Relaxed structures: MgAg2SnTe4

In MgAg2SnTe4, every Mg atom was replaced by Ca, Co, Ni or Cu. Each began in the structure of MgAg2SnTe4, and the atoms and the lattice relaxed within its symmetry.

CaAg2SnTe4 (I-42m), relaxed in r2SCAN:
{"group": "I-42m", "cell": {"a": 6.822, "c": 12.368}, "sites": [["Ag", "4d", 0, 0.5, 0.25], ["Ca", "2a", 0, 0, 0], ["Sn", "2b", 0, 0, 0.5], ["Te", "8i", 0.2298, 0.2298, 0.6351]]}

CoAg2SnTe4 (I-42m), spin-polarized, not the ground state, relaxed in PBEsol:
{"group": "I-42m", "cell": {"a": 6.136, "c": 12.598}, "sites": [["Ag", "4d", 0, 0.5, 0.25], ["Co", "2a", 0, 0, 0], ["Sn", "2b", 0, 0, 0.5], ["Te", "8i", 0.2207, 0.2207, 0.1209]]}

NiAg2SnTe4 (I-42m), relaxed in PBEsol:
{"group": "I-42m", "cell": {"a": 6.068, "c": 12.734}, "sites": [["Ag", "4d", 0, 0.5, 0.25], ["Ni", "2a", 0, 0, 0], ["Sn", "2b", 0, 0, 0.5], ["Te", "8i", 0.2217, 0.2217, 0.1202]]}
